Relaxed structures from a DFT study of atomic Cl adsorbed on bare Rh(111)

They can include metastable forms and reference structures, such as a clean host or a free molecule. Learned potentials proposed many of the starting structures, and made any amorphous part.

A slab (ClRh64), relaxed in r2SCAN+rVV10 with the first 32 atoms held:
65
Lattice="10.7142 0 0 -5.3571 9.2788 0 0 0 23" pbc="T T F"
Rh 0 1.546 5
Rh 2.679 1.546 5
Rh 5.357 1.546 5
Rh 8.036 1.546 5
Rh -1.339 3.866 5
Rh 1.339 3.866 5
Rh 4.018 3.866 5
Rh 6.696 3.866 5
Rh -2.679 6.186 5
Rh 0 6.186 5
Rh 2.679 6.186 5
Rh 5.357 6.186 5
Rh -4.018 8.506 5
Rh -1.339 8.506 5
Rh 1.339 8.506 5
Rh 4.018 8.506 5
Rh 1.339 0.773 7.187
Rh 4.018 0.773 7.187
Rh 6.696 0.773 7.187
Rh 9.375 0.773 7.187
Rh 0 3.093 7.187
Rh 2.679 3.093 7.187
Rh 5.357 3.093 7.187
Rh 8.036 3.093 7.187
Rh -1.339 5.413 7.187
Rh 1.339 5.413 7.187
Rh 4.018 5.413 7.187
Rh 6.696 5.413 7.187
Rh -2.679 7.732 7.187
Rh 0 7.732 7.187
Rh 2.679 7.732 7.187
Rh 5.357 7.732 7.187
Rh -0.001 0.004 9.337
Rh 2.671 0.004 9.335
Rh 5.35 0.001 9.336
Rh 8.033 0 9.334
Rh 1.335 2.318 9.337
Rh 6.694 2.322 9.331
Rh -0.001 4.642 9.334
Rh 2.672 4.64 9.336
Rh 5.353 4.642 9.33
Rh 8.032 4.641 9.331
Rh -1.344 6.965 9.336
Rh 1.336 6.961 9.335
Rh 4.014 6.964 9.336
Rh -1.325 2.312 9.361
Rh 3.999 2.312 9.365
Rh -4.021 6.979 9.365
Rh -0.052 1.577 11.529
Rh 2.712 1.572 11.526
Rh 5.364 1.552 11.489
Rh 8.014 1.552 11.489
Rh -1.355 3.882 11.489
Rh 1.331 3.907 11.488
Rh 4.019 3.878 11.487
Rh 6.69 3.87 11.486
Rh -2.68 6.177 11.489
Rh -0.008 6.189 11.489
Rh 2.674 6.188 11.489
Rh 5.347 6.179 11.487
Rh -4.023 8.463 11.526
Rh -1.313 8.49 11.488
Rh 1.333 8.511 11.489
Rh 3.978 8.492 11.488
Cl 1.32 0.784 13.347

A slab (ClRh64), relaxed in rev-vdW-DF2 with the first 32 atoms held:
65
Lattice="10.7806 0 0 -5.3903 9.3363 0 0 0 23.1426" pbc="T T F"
Rh 0 1.556 5.031
Rh 2.696 1.556 5.031
Rh 5.39 1.556 5.031
Rh 8.086 1.556 5.031
Rh -1.347 3.89 5.031
Rh 1.347 3.89 5.031
Rh 4.043 3.89 5.031
Rh 6.737 3.89 5.031
Rh -2.696 6.224 5.031
Rh 0 6.224 5.031
Rh 2.696 6.224 5.031
Rh 5.39 6.224 5.031
Rh -4.043 8.559 5.031
Rh -1.347 8.559 5.031
Rh 1.347 8.559 5.031
Rh 4.043 8.559 5.031
Rh 1.347 0.778 7.232
Rh 4.043 0.778 7.232
Rh 6.737 0.778 7.232
Rh 9.433 0.778 7.232
Rh 0 3.112 7.232
Rh 2.696 3.112 7.232
Rh 5.39 3.112 7.232
Rh 8.086 3.112 7.232
Rh -1.347 5.447 7.232
Rh 1.347 5.447 7.232
Rh 4.043 5.447 7.232
Rh 6.738 5.447 7.232
Rh -2.696 7.78 7.232
Rh 0 7.78 7.232
Rh 2.696 7.78 7.232
Rh 5.39 7.78 7.232
Rh 2.691 0.003 9.395
Rh 5.385 0.005 9.396
Rh 8.082 0.02 9.421
Rh 10.775 0.006 9.396
Rh 1.34 2.337 9.396
Rh 4.039 2.334 9.394
Rh 6.735 2.339 9.399
Rh 9.425 2.339 9.397
Rh -0.019 4.662 9.423
Rh 2.692 4.671 9.391
Rh 5.403 4.661 9.419
Rh 8.081 4.668 9.399
Rh -1.354 7.003 9.396
Rh 1.343 7.005 9.391
Rh 4.039 7.004 9.392
Rh 6.735 7.005 9.395
Rh 0.026 1.541 11.559
Rh 5.351 1.542 11.559
Rh 8.081 1.514 11.596
Rh 2.689 1.562 11.561
Rh -1.314 3.916 11.596
Rh 1.354 3.896 11.56
Rh 4.022 3.895 11.561
Rh 6.687 3.92 11.6
Rh 0.001 6.236 11.559
Rh 2.689 6.228 11.559
Rh 5.374 6.24 11.561
Rh -2.704 6.265 11.559
Rh 4.041 8.549 11.56
Rh -4.051 8.562 11.561
Rh -1.353 8.562 11.561
Rh 1.338 8.551 11.559
Cl 8.069 3.122 13.42

A slab (ClRh64), relaxed in vdW-DF2 with the first 32 atoms held:
65
Lattice="11.1738 0 0 -5.5869 9.6768 0 0 0 23.9867" pbc="T T F"
Rh 0 1.612 5.214
Rh 2.794 1.612 5.214
Rh 5.587 1.612 5.214
Rh 8.381 1.612 5.214
Rh -1.396 4.032 5.214
Rh 1.396 4.032 5.214
Rh 4.19 4.032 5.214
Rh 6.983 4.032 5.214
Rh -2.794 6.451 5.214
Rh 0 6.451 5.214
Rh 2.794 6.451 5.214
Rh 5.587 6.451 5.214
Rh -4.19 8.871 5.214
Rh -1.396 8.871 5.214
Rh 1.396 8.871 5.214
Rh 4.19 8.871 5.214
Rh 1.396 0.806 7.495
Rh 4.19 0.806 7.495
Rh 6.983 0.806 7.495
Rh 9.777 0.806 7.495
Rh 0 3.226 7.495
Rh 2.794 3.226 7.495
Rh 5.587 3.226 7.495
Rh 8.381 3.226 7.495
Rh -1.396 5.645 7.495
Rh 1.396 5.645 7.495
Rh 4.19 5.645 7.495
Rh 6.983 5.645 7.495
Rh -2.794 8.064 7.495
Rh 0 8.064 7.495
Rh 2.794 8.064 7.495
Rh 5.587 8.064 7.495
Rh 2.79 0.003 9.734
Rh 5.582 0.005 9.735
Rh 11.169 0.006 9.734
Rh 1.39 2.422 9.734
Rh 4.188 2.419 9.732
Rh 6.982 2.424 9.739
Rh 9.768 2.424 9.737
Rh 2.791 4.841 9.729
Rh 8.376 4.837 9.739
Rh -4.192 7.259 9.733
Rh -1.403 7.258 9.735
Rh 1.393 7.26 9.727
Rh 4.187 7.259 9.73
Rh 8.376 0.026 9.771
Rh -0.024 4.829 9.772
Rh 5.607 4.827 9.769
Rh 0.031 1.595 11.978
Rh 2.788 1.619 11.984
Rh 5.541 1.595 11.979
Rh 8.376 1.554 12.023
Rh 1.406 4.038 11.985
Rh 4.165 4.035 11.985
Rh -1.349 4.065 12.023
Rh 6.918 4.07 12.029
Rh -2.801 6.499 11.979
Rh 0.004 6.467 11.982
Rh 2.788 6.454 11.98
Rh 5.57 6.471 11.985
Rh -4.198 8.874 11.984
Rh -1.402 8.874 11.985
Rh 1.386 8.859 11.982
Rh 4.19 8.858 11.985
Cl 8.355 3.241 13.95

A slab (ClRh64), relaxed in RPBE with the first 32 atoms held:
65
Lattice="10.8985 0 0 -5.4492 9.4384 0 0 0 23.3956" pbc="T T F"
Rh 0 1.573 5.086
Rh 2.725 1.573 5.086
Rh 5.449 1.573 5.086
Rh 8.174 1.573 5.086
Rh -1.362 3.933 5.086
Rh 1.362 3.933 5.086
Rh 4.087 3.933 5.086
Rh 6.811 3.933 5.086
Rh -2.725 6.292 5.086
Rh 0 6.292 5.086
Rh 2.725 6.292 5.086
Rh 5.449 6.292 5.086
Rh -4.087 8.652 5.086
Rh -1.362 8.652 5.086
Rh 1.362 8.652 5.086
Rh 4.087 8.652 5.086
Rh 1.362 0.786 7.311
Rh 4.087 0.786 7.311
Rh 6.811 0.786 7.311
Rh 9.536 0.786 7.311
Rh 0 3.146 7.311
Rh 2.725 3.146 7.311
Rh 5.449 3.146 7.311
Rh 8.174 3.146 7.311
Rh -1.362 5.506 7.311
Rh 1.362 5.506 7.311
Rh 4.087 5.506 7.311
Rh 6.811 5.506 7.311
Rh -2.725 7.865 7.311
Rh 0 7.865 7.311
Rh 2.725 7.865 7.311
Rh 5.449 7.865 7.311
Rh 2.72 0.003 9.494
Rh 5.444 0.005 9.495
Rh 8.17 0.023 9.524
Rh 10.893 0.006 9.495
Rh 1.355 2.362 9.495
Rh 4.083 2.36 9.493
Rh 6.809 2.365 9.498
Rh 9.527 2.365 9.497
Rh -0.022 4.711 9.525
Rh 2.721 4.723 9.49
Rh 5.464 4.711 9.522
Rh 8.169 4.718 9.498
Rh -1.37 7.08 9.495
Rh 1.357 7.082 9.49
Rh 4.082 7.081 9.491
Rh 6.809 7.082 9.494
Rh 8.168 1.532 11.722
Rh 0.027 1.557 11.68
Rh 2.718 1.579 11.683
Rh 5.407 1.558 11.68
Rh 1.368 3.939 11.682
Rh 4.065 3.938 11.682
Rh -1.33 3.958 11.722
Rh 6.76 3.962 11.726
Rh -2.734 6.336 11.68
Rh 0.001 6.305 11.68
Rh 2.718 6.296 11.681
Rh 5.432 6.309 11.682
Rh 1.352 8.644 11.68
Rh 4.085 8.643 11.682
Rh -4.096 8.656 11.683
Rh -1.368 8.656 11.683
Cl 8.156 3.157 13.585
